Relaxed structures from a DFT study of F2 adsorbed on bare RuAl(110)

They can include metastable forms and reference structures, such as a clean host or a free molecule. Learned potentials proposed many of the starting structures, and made any amorphous part.

A slab (Al32F2Ru32), relaxed in r2SCAN+rVV10 with the first 32 atoms held:
66
Lattice="11.9071 0 0 -5.9535 8.4196 0 0 0 23" pbc="T T F"
Al 1.488 0 5
Al 4.465 0 5
Al 7.442 0 5
Al 10.419 0 5
Ru 0 2.105 5
Ru 2.977 2.105 5
Ru 5.954 2.105 5
Ru 8.93 2.105 5
Al -1.488 4.21 5
Al 1.488 4.21 5
Al 4.465 4.21 5
Al 7.442 4.21 5
Ru -2.977 6.315 5
Ru 0 6.315 5
Ru 2.977 6.315 5
Ru 5.954 6.315 5
Ru 0 0 7.105
Ru 2.977 0 7.105
Ru 5.954 0 7.105
Ru 8.93 0 7.105
Al -1.488 2.105 7.105
Al 1.488 2.105 7.105
Al 4.465 2.105 7.105
Al 7.442 2.105 7.105
Ru -2.977 4.21 7.105
Ru 0 4.21 7.105
Ru 2.977 4.21 7.105
Ru 5.954 4.21 7.105
Al -4.465 6.315 7.105
Al -1.488 6.315 7.105
Al 1.488 6.315 7.105
Al 4.465 6.315 7.105
Al 7.457 0.017 9.205
Al 10.417 0.009 9.171
Ru 0 2.105 9.176
Ru 2.975 2.092 9.182
Ru 5.954 2.105 9.188
Ru 8.932 2.118 9.182
Al -1.476 4.215 9.196
Al 1.49 4.201 9.171
Al 4.45 4.193 9.204
Al 7.445 4.216 9.166
Ru -2.977 6.315 9.191
Ru 0.012 6.316 9.218
Ru 5.942 6.314 9.218
Al -4.478 8.414 9.196
Al -1.491 8.413 9.167
Ru 2.977 6.315 9.271
Al 1.476 1.994 11.244
Al -1.476 2.216 11.244
Ru 11.841 0.045 11.282
Ru 5.873 0.078 11.276
Ru 9.038 0.084 11.295
Al 7.501 2.047 11.272
Al 4.406 2.162 11.272
Ru 2.87 4.125 11.295
Ru 6.034 4.131 11.275
Ru 0.066 4.165 11.283
Ru 8.895 4.24 11.277
Al 4.501 6.099 11.331
Al -4.479 6.344 11.283
Al -1.475 6.285 11.283
Al 1.453 6.53 11.331
Ru -2.942 8.389 11.277
F 1.725 5.515 12.745
F 4.23 7.114 12.746

A slab (Al32F2Ru32), relaxed in r2SCAN+rVV10 with the first 32 atoms held:
66
Lattice="11.9071 0 0 -5.9535 8.4196 0 0 0 23" pbc="T T F"
Al 1.488 0 5
Al 4.465 0 5
Al 7.442 0 5
Al 10.419 0 5
Ru 0 2.105 5
Ru 2.977 2.105 5
Ru 5.954 2.105 5
Ru 8.93 2.105 5
Al -1.488 4.21 5
Al 1.488 4.21 5
Al 4.465 4.21 5
Al 7.442 4.21 5
Ru -2.977 6.315 5
Ru 0 6.315 5
Ru 2.977 6.315 5
Ru 5.954 6.315 5
Ru 0 0 7.105
Ru 2.977 0 7.105
Ru 5.954 0 7.105
Ru 8.93 0 7.105
Al -1.488 2.105 7.105
Al 1.488 2.105 7.105
Al 4.465 2.105 7.105
Al 7.442 2.105 7.105
Ru -2.977 4.21 7.105
Ru 0 4.21 7.105
Ru 2.977 4.21 7.105
Ru 5.954 4.21 7.105
Al -4.465 6.315 7.105
Al -1.488 6.315 7.105
Al 1.488 6.315 7.105
Al 4.465 6.315 7.105
Al 1.514 0.014 9.182
Al 10.413 0.003 9.193
Ru 0 2.106 9.179
Ru 2.993 2.109 9.22
Ru 5.945 2.095 9.217
Ru 8.931 2.104 9.192
Al -1.486 4.21 9.166
Al 1.489 4.208 9.168
Al 4.468 4.219 9.181
Al 7.438 4.203 9.175
Ru -2.997 6.314 9.229
Ru 0.006 6.311 9.173
Ru 2.981 6.315 9.194
Ru 5.959 6.326 9.213
Al -1.505 8.414 9.205
Al 1.478 8.414 9.202
Ru 0.041 0.003 11.238
Al 1.488 2.137 11.243
Al -1.466 6.235 11.22
Al 10.45 2.04 11.297
Al 7.421 2.073 11.282
Al 4.429 2.258 11.318
Ru 8.952 4.106 11.255
Ru 0.008 4.197 11.267
Ru 5.968 4.242 11.267
Ru 2.933 4.291 11.271
Al 4.471 6.343 11.309
Al 1.444 6.362 11.282
Ru -3.013 8.419 11.331
Ru -0.052 8.361 11.298
Ru 2.966 8.415 11.286
Al 7.484 6.231 11.382
F 4.456 1.2 12.739
F -3.776 6.914 12.879

A slab (Al32F2Ru32), relaxed in rev-vdW-DF2 with the first 32 atoms held:
66
Lattice="11.9714 0 0 -5.9857 8.465 0 0 0 23.1242" pbc="T T F"
Al 1.496 0 5.027
Al 4.489 0 5.027
Al 7.482 0 5.027
Al 10.475 0 5.027
Ru 0 2.116 5.027
Ru 2.993 2.116 5.027
Ru 5.986 2.116 5.027
Ru 8.978 2.116 5.027
Al -1.496 4.233 5.027
Al 1.496 4.233 5.027
Al 4.489 4.233 5.027
Al 7.482 4.233 5.027
Ru -2.993 6.349 5.027
Ru 0 6.349 5.027
Ru 2.993 6.349 5.027
Ru 5.986 6.349 5.027
Ru 0 0 7.143
Ru 2.993 0 7.143
Ru 5.986 0 7.143
Ru 8.978 0 7.143
Al -1.496 2.116 7.143
Al 1.496 2.116 7.143
Al 4.489 2.116 7.143
Al 7.482 2.116 7.143
Ru -2.993 4.233 7.143
Ru 0 4.233 7.143
Ru 2.993 4.233 7.143
Ru 5.986 4.233 7.143
Al -4.489 6.349 7.143
Al -1.496 6.349 7.143
Al 1.496 6.349 7.143
Al 4.489 6.349 7.143
Al 10.47 0.007 9.201
Ru 0 2.116 9.229
Ru 2.994 2.108 9.237
Ru 5.986 2.116 9.238
Ru 8.978 2.124 9.237
Al -1.491 4.236 9.237
Al 1.501 4.226 9.201
Al 4.476 4.22 9.25
Al 7.485 4.239 9.201
Ru -2.993 6.349 9.242
Al -4.495 8.462 9.237
Al -1.499 8.459 9.202
Al 7.495 0.013 9.25
Ru 0.012 6.347 9.271
Ru 2.993 6.349 9.328
Ru 5.974 6.351 9.27
Ru 11.896 0.046 11.301
Ru 5.894 0.06 11.311
Ru 9.099 0.089 11.329
Al 1.491 1.996 11.337
Al -1.49 2.237 11.337
Ru 2.873 4.143 11.329
Ru 0.075 4.186 11.302
Ru 6.077 4.172 11.311
Ru 8.926 4.262 11.316
Ru -2.94 8.435 11.317
Al 7.525 2.048 11.362
Al 4.446 2.184 11.362
Al 4.517 6.136 11.432
Al -1.482 6.299 11.369
Al -4.504 6.398 11.369
Al 1.469 6.561 11.431
F 1.761 5.579 12.874
F 4.226 7.118 12.874

A slab (Al32F2Ru32), relaxed in vdW-DF2 with the first 32 atoms held:
66
Lattice="12.2309 0 0 -6.1155 8.6486 0 0 0 23.6256" pbc="T T F"
Al 1.528 0 5.136
Al 4.586 0 5.136
Al 7.644 0 5.136
Al 10.702 0 5.136
Ru 0 2.162 5.136
Ru 3.058 2.162 5.136
Ru 6.116 2.162 5.136
Ru 9.173 2.162 5.136
Al -1.529 4.324 5.136
Al 1.529 4.324 5.136
Al 4.586 4.324 5.136
Al 7.644 4.324 5.136
Ru -3.058 6.487 5.136
Ru 0 6.487 5.136
Ru 3.058 6.487 5.136
Ru 6.116 6.487 5.136
Ru 0 0 7.298
Ru 3.058 0 7.298
Ru 6.116 0 7.298
Ru 9.173 0 7.298
Al -1.528 2.162 7.298
Al 1.529 2.162 7.298
Al 4.586 2.162 7.298
Al 7.644 2.162 7.298
Ru -3.058 4.324 7.298
Ru 0 4.324 7.298
Ru 3.058 4.324 7.298
Ru 6.116 4.324 7.298
Al -4.586 6.487 7.298
Al -1.528 6.487 7.298
Al 1.529 6.487 7.298
Al 4.586 6.487 7.298
Al 7.659 0.018 9.444
Al 10.699 0.008 9.399
Ru 3.058 2.148 9.428
Ru 0 2.162 9.423
Ru 6.116 2.162 9.431
Ru 9.173 2.176 9.428
Al -1.519 4.329 9.432
Al 1.532 4.317 9.399
Al 4.572 4.306 9.444
Al 7.649 4.334 9.401
Ru -3.058 6.487 9.431
Al -4.596 8.644 9.432
Al -1.533 8.64 9.401
Ru 0.017 6.484 9.48
Ru 6.098 6.489 9.48
Ru 3.058 6.487 9.552
Ru 6.019 0.091 11.56
Ru 9.294 0.128 11.574
Ru 12.157 0.06 11.553
Al 1.516 2.025 11.576
Al 7.705 2.099 11.608
Al 4.526 2.224 11.608
Al -1.516 2.3 11.576
Ru 2.938 4.196 11.574
Ru 6.212 4.232 11.56
Ru 0.073 4.264 11.554
Ru 9.132 4.367 11.566
Al -1.511 6.448 11.603
Al -4.605 6.525 11.603
Ru -3.017 8.606 11.566
Al 4.614 6.199 11.685
Al 1.502 6.774 11.685
F 1.683 5.778 13.132
F 4.433 7.195 13.132

A slab (Al32F2Ru32), relaxed in RPBE with the first 32 atoms held:
66
Lattice="12.0857 0 0 -6.0428 8.5458 0 0 0 23.345" pbc="T T F"
Al 1.51 0 5.075
Al 4.532 0 5.075
Al 7.554 0 5.075
Al 10.575 0 5.075
Ru 0 2.137 5.075
Ru 3.022 2.137 5.075
Ru 6.043 2.137 5.075
Ru 9.064 2.137 5.075
Al -1.51 4.273 5.075
Al 1.51 4.273 5.075
Al 4.532 4.273 5.075
Al 7.554 4.273 5.075
Ru -3.022 6.41 5.075
Ru 0 6.41 5.075
Ru 3.022 6.41 5.075
Ru 6.043 6.41 5.075
Ru 0 0 7.212
Ru 3.022 0 7.212
Ru 6.043 0 7.212
Ru 9.064 0 7.212
Al -1.51 2.137 7.212
Al 1.51 2.137 7.212
Al 4.532 2.137 7.212
Al 7.554 2.137 7.212
Ru -3.022 4.273 7.212
Ru 0 4.273 7.212
Ru 3.022 4.273 7.212
Ru 6.043 4.273 7.212
Al -4.532 6.41 7.212
Al -1.51 6.41 7.212
Al 1.51 6.41 7.212
Al 4.532 6.41 7.212
Al 7.565 0.011 9.341
Al 10.572 0.006 9.293
Ru 0 2.137 9.313
Ru 3.021 2.13 9.317
Ru 6.043 2.137 9.321
Ru 9.065 2.143 9.317
Al -1.505 4.276 9.329
Al 1.513 4.268 9.293
Al 4.521 4.262 9.341
Al 7.557 4.279 9.3
Ru -3.021 6.41 9.322
Al -4.538 8.543 9.329
Al -1.514 8.541 9.3
Ru 0.014 6.408 9.357
Ru 3.021 6.41 9.419
Ru 6.029 6.411 9.357
Ru 12.012 0.049 11.416
Ru 5.964 0.066 11.426
Ru 9.176 0.096 11.435
Al 1.502 2.021 11.424
Al 7.599 2.082 11.446
Al 4.487 2.192 11.446
Al -1.502 2.252 11.424
Ru 0.074 4.225 11.416
Ru 2.91 4.177 11.435
Ru 6.122 4.208 11.426
Ru 9.022 4.303 11.434
Al -4.542 6.447 11.448
Al -1.501 6.373 11.448
Ru -2.979 8.517 11.434
Al 4.556 6.213 11.54
Al 1.487 6.607 11.54
F 1.673 5.699 13.053
F 4.371 7.12 13.053
